Relaxed structures from a DFT study of interstitial F in amorphous In-Ga oxide (In:Ga = 1:1)

They can include metastable forms and reference structures, such as a clean host or a free molecule. Learned potentials proposed many of the starting structures, and made any amorphous part.

A periodic cell (FGa36In36O108, charge -1), relaxed in r2SCAN:
181
Lattice="13.2648 0 0 0 13.2648 0 0 0 13.2648" pbc="T T T"
In 3.864 0.235 0.084
O 8.042 4.688 0.288
Ga 6.951 3.172 0.365
In 3.315 3.334 0.387
O 1.225 3.733 0.441
O 7.696 11.919 0.687
O 8.097 1.833 0.838
Ga 7.019 6.142 0.762
In 7.542 9.687 0.791
O 8.085 7.645 0.944
O 11.888 8.228 0.917
O 9.615 9.826 0.93
In 12.698 2.56 0.953
O 5.329 3.184 1.165
In 4.2 10.011 1.326
O 10.599 2.728 1.441
O 3.363 5.197 1.423
Ga 10.466 11.448 1.373
O 4.548 12.042 1.375
O 2.864 1.451 1.469
O 4.113 7.984 1.521
In 0.616 8.478 1.511
O 1.918 10.183 1.623
In 0.821 12.151 1.571
O 10.294 5.521 1.69
In 10.075 7.754 1.935
Ga 6.324 12.14 1.926
O 13.114 0.731 1.961
O 9.939 13.012 2.184
O 12.157 11.361 2.275
In 1.479 4.818 2.475
O 6.402 5.777 2.488
O 6.587 10.39 2.527
O 0.798 6.744 2.551
O 13.029 3.659 2.733
O 6.484 0.439 2.822
In 8.425 1.142 2.799
Ga 10.268 3.968 2.805
In 4.882 4.21 2.954
Ga 2.504 1.667 3.242
In 11.57 0.32 3.328
O 10.499 9.502 3.342
O 2.887 3.452 3.357
In 4.216 7.56 3.538
O 1.613 12.19 3.534
O 4.178 9.823 3.55
O 8.93 2.968 3.708
O 0.233 9.224 3.666
Ga 7.285 6.666 3.836
O 9.027 7.392 3.792
In 2.167 10.167 3.886
Ga 12.07 10.357 3.908
O 5.906 2.958 4.374
O 10.967 4.51 4.425
O 4.254 5.627 4.373
O 6.117 7.945 4.364
O 3.544 0.855 4.512
O 1.017 1.621 4.597
In 0.427 7.186 4.574
In 6.073 10.047 4.588
In 5.566 0.833 4.674
O 11.368 1.852 4.677
O 2.471 7.951 4.665
O 8.927 0.48 4.817
In 12.822 3.447 4.781
O 1.164 5.187 4.8
O 12.342 12.15 4.827
Ga 9.644 9.072 4.883
Ga 0.736 13.018 4.907
O 7.759 5.462 5.136
O 6.111 12.053 5.096
In 9.904 6.012 5.331
O 11.781 7.064 5.294
Ga 9.605 2.16 5.392
O 8.194 10.114 5.443
Ga 2.882 5.249 5.536
Ga 6.865 3.924 5.592
O 11.403 9.83 5.712
O 2.175 10.189 5.952
In 7.974 12.274 6.043
In 2.535 1.646 6.257
O 9.563 7.959 6.433
F 6.76 0.839 6.487
O 8.14 2.952 6.464
Ga 2.583 8.406 6.54
O 1.58 13.045 6.535
O 2.642 3.76 6.624
O 3.397 6.619 6.808
O 5.837 9.251 6.784
O 12.833 3.894 6.916
O 0.835 7.784 6.917
O 4.424 1.64 7.014
O 5.657 4.441 6.995
In 11.569 11.418 6.964
In 11.67 8.085 7.087
Ga 2.216 11.44 7.246
O 10.349 2.28 7.288
O 9.984 5.215 7.264
In 7.816 8.803 7.265
O 9.626 12.254 7.334
O 12.034 0.066 7.406
In 5.289 6.45 7.562
O 3.969 11.806 7.638
Ga 1.184 3.793 7.822
Ga 11.162 3.881 7.766
O 7.272 6.828 7.859
Ga 4.895 3.116 7.998
Ga 4.973 10.301 7.999
O 6.782 11.937 8.025
O 3.402 9.135 8.079
In 5.305 0.118 8.157
Ga 10.429 0.639 8.241
O 0.605 11.255 8.161
O 1.412 2.011 8.262
Ga 8.055 2.414 8.257
Ga 8.64 5.712 8.475
Ga 0.864 6.849 8.514
O 11.52 9.725 8.53
O 12.314 6.825 8.611
In 0.184 0.169 8.836
O 8.425 9.992 8.791
O 6.296 2.185 8.878
O 1.715 5.251 8.869
O 8.687 0.802 8.958
O 8.408 4 9.247
Ga 8.28 12.004 9.174
O 9.6 6.977 9.435
O 3.827 3.484 9.479
O 11.431 4.17 9.55
O 4.802 6.144 9.609
Ga 10.019 9.905 9.652
O 4.242 0.638 9.834
O 11.569 1.025 9.789
O 1.445 8.006 9.848
In 0.084 10.018 9.752
O 5.104 10.151 9.847
O 10.026 11.743 9.938
Ga 3.276 5.171 10.024
O 1.634 0.112 10.242
In 2.485 1.952 10.233
In 3.307 9.082 10.194
In 11.383 6.132 10.326
O 12.839 11.854 10.762
In 5.511 1.774 10.93
O 0.73 3.026 10.915
O 7.535 5.909 10.887
O 1.895 10.413 10.891
O 7.383 11.644 10.912
In 11.836 2.758 11.005
O 7.053 8.336 11.047
Ga 8.114 4.179 11.128
Ga 5.814 6.879 11.141
Ga 8.733 7.397 11.07
O 0.02 5.991 11.243
O 9.702 9.04 11.234
Ga 6.372 10.081 11.162
O 12.548 8.782 11.257
Ga 1.314 12.057 11.441
In 11.038 12.86 11.419
O 4.173 7.832 11.527
Ga 0.693 7.643 11.559
O 6.743 3.139 11.763
O 2.694 5.099 11.769
O 9.661 3.438 11.955
O 10.129 6.359 12.033
O 9.141 0.429 12.07
O 3.628 2.008 12.084
Ga 0.775 4.501 12.051
Ga 7.541 12.834 12.374
O 5.87 0.386 12.472
O 11.568 1.378 12.617
O 12.076 4.149 12.717
In 11.146 9.42 12.655
O 5.611 6.126 12.851
O 5.793 9.986 12.94
O 11.282 11.485 12.979
O 1.635 7.734 13.073
O 1.919 12.544 13.08
Ga 9.731 1.866 13.151
Ga 10.309 4.876 13.186
In 3.548 6.713 13.217

A periodic cell (FGa36In36O108, charge -1), relaxed in HSE06:
181
Lattice="13.2648 0 0 0 13.2648 0 0 0 13.2648" pbc="T T T"
In 3.856 0.222 0.085
O 8.001 4.694 0.262
Ga 6.945 3.168 0.374
In 3.302 3.301 0.441
O 1.224 3.719 0.422
O 7.699 11.91 0.68
Ga 7.01 6.149 0.769
In 7.543 9.681 0.801
O 8.119 1.86 0.86
In 12.711 2.558 0.95
O 11.872 8.234 0.918
O 9.609 9.819 0.94
O 8.082 7.647 0.966
O 5.327 3.189 1.18
O 3.343 5.197 1.39
In 4.206 10.004 1.354
Ga 10.469 11.44 1.371
O 4.555 12.025 1.353
O 2.873 1.419 1.486
O 10.628 2.688 1.464
O 4.091 7.986 1.536
In 0.604 8.473 1.513
O 1.914 10.162 1.644
In 0.836 12.129 1.586
O 10.28 5.502 1.661
O 13.112 0.708 1.932
In 10.068 7.751 1.934
Ga 6.326 12.134 1.906
O 12.175 11.32 2.236
O 9.947 12.981 2.225
In 1.486 4.835 2.466
O 6.417 5.768 2.498
O 6.569 10.386 2.516
O 0.771 6.744 2.552
O 13.08 3.634 2.729
O 6.505 0.429 2.803
In 8.441 1.131 2.802
Ga 10.257 3.957 2.789
In 4.902 4.211 2.961
In 11.585 0.345 3.302
Ga 2.51 1.677 3.252
O 2.903 3.456 3.298
O 10.511 9.48 3.346
In 4.221 7.567 3.547
O 1.621 12.164 3.541
O 4.177 9.819 3.566
O 8.941 2.953 3.714
O 0.238 9.223 3.684
O 9.037 7.375 3.796
Ga 7.291 6.655 3.851
In 2.169 10.147 3.905
Ga 12.073 10.358 3.89
O 4.237 5.628 4.341
O 6.125 7.947 4.348
O 5.913 2.959 4.38
O 10.985 4.542 4.376
O 3.562 0.89 4.525
In 5.574 0.822 4.629
O 1.027 1.611 4.583
In 0.429 7.182 4.572
In 6.086 10.047 4.583
O 11.369 1.861 4.652
O 2.473 7.942 4.669
O 8.9 0.484 4.827
In 12.813 3.456 4.761
O 1.173 5.194 4.779
O 12.334 12.167 4.784
Ga 9.645 9.073 4.881
Ga 0.736 13.014 4.89
O 7.77 5.444 5.141
O 6.123 12.051 5.065
In 9.925 6.014 5.326
O 11.798 7.066 5.321
Ga 9.607 2.14 5.397
O 8.206 10.119 5.438
Ga 2.883 5.249 5.523
Ga 6.883 3.901 5.604
O 11.405 9.846 5.707
O 2.212 10.169 5.971
In 7.944 12.291 6.054
In 2.526 1.64 6.262
O 9.571 7.966 6.43
F 6.69 0.861 6.452
O 8.149 2.933 6.494
Ga 2.594 8.378 6.548
O 1.588 13.034 6.505
O 2.622 3.752 6.594
O 3.436 6.6 6.784
O 5.871 9.308 6.768
O 12.838 3.9 6.893
O 0.852 7.772 6.927
In 11.499 11.429 6.943
O 5.665 4.403 7.014
O 4.366 1.619 7.094
In 11.673 8.108 7.086
O 10.396 2.272 7.249
O 9.98 5.198 7.248
Ga 2.219 11.447 7.236
In 7.821 8.805 7.259
O 9.608 12.289 7.324
O 12.039 0.024 7.435
In 5.291 6.391 7.594
Ga 11.171 3.875 7.746
O 3.968 11.778 7.663
Ga 1.185 3.791 7.806
O 7.264 6.825 7.837
Ga 4.892 3.091 8.027
Ga 4.943 10.256 8.003
O 6.81 12.009 8.028
O 3.439 9.057 8.095
In 5.272 0.1 8.188
Ga 10.442 0.662 8.24
O 0.665 11.28 8.214
O 1.4 2.011 8.259
Ga 8.031 2.422 8.292
Ga 8.633 5.7 8.451
Ga 0.852 6.861 8.53
O 11.529 9.755 8.521
O 12.304 6.864 8.62
O 1.708 5.26 8.845
O 8.444 10.008 8.76
In 0.185 0.156 8.856
O 6.285 2.167 8.91
O 8.715 0.834 8.969
Ga 8.286 12.03 9.176
O 8.386 4.013 9.265
O 9.587 6.949 9.419
O 3.806 3.495 9.482
O 11.431 4.155 9.534
O 4.794 6.141 9.624
Ga 10.022 9.926 9.642
O 11.582 1.031 9.788
In 0.084 10.047 9.77
O 4.232 0.641 9.866
O 1.435 8.015 9.862
O 5.097 10.154 9.85
O 10.022 11.759 9.936
Ga 3.256 5.182 10.019
In 2.485 1.966 10.24
In 3.297 9.091 10.206
O 1.598 0.158 10.29
In 11.369 6.11 10.297
O 12.839 11.868 10.784
O 0.737 3.053 10.897
O 7.518 5.923 10.906
O 1.906 10.435 10.885
O 7.382 11.647 10.909
In 5.499 1.765 10.961
In 11.865 2.759 10.995
Ga 8.729 7.397 11.041
O 7.053 8.346 11.028
Ga 8.097 4.2 11.164
O 13.251 6.003 11.248
Ga 5.807 6.899 11.154
O 9.725 9.025 11.204
Ga 6.368 10.086 11.164
O 12.571 8.836 11.287
In 11.031 12.874 11.419
O 4.161 7.841 11.525
Ga 1.317 12.067 11.452
Ga 0.673 7.648 11.564
O 2.66 5.149 11.747
O 6.746 3.119 11.771
O 9.658 3.461 11.971
Ga 0.787 4.517 12.04
O 10.133 6.356 12.001
O 9.139 0.439 12.085
O 3.623 2.012 12.108
Ga 7.545 12.829 12.374
O 5.868 0.374 12.481
O 11.567 1.394 12.599
O 12.084 4.139 12.711
In 11.129 9.419 12.655
O 5.6 6.173 12.867
O 5.811 9.974 12.944
O 11.222 11.48 12.956
Ga 9.737 1.887 13.147
O 1.614 7.73 13.078
O 1.927 12.518 13.097
Ga 10.346 4.894 13.157
In 3.535 6.726 13.217
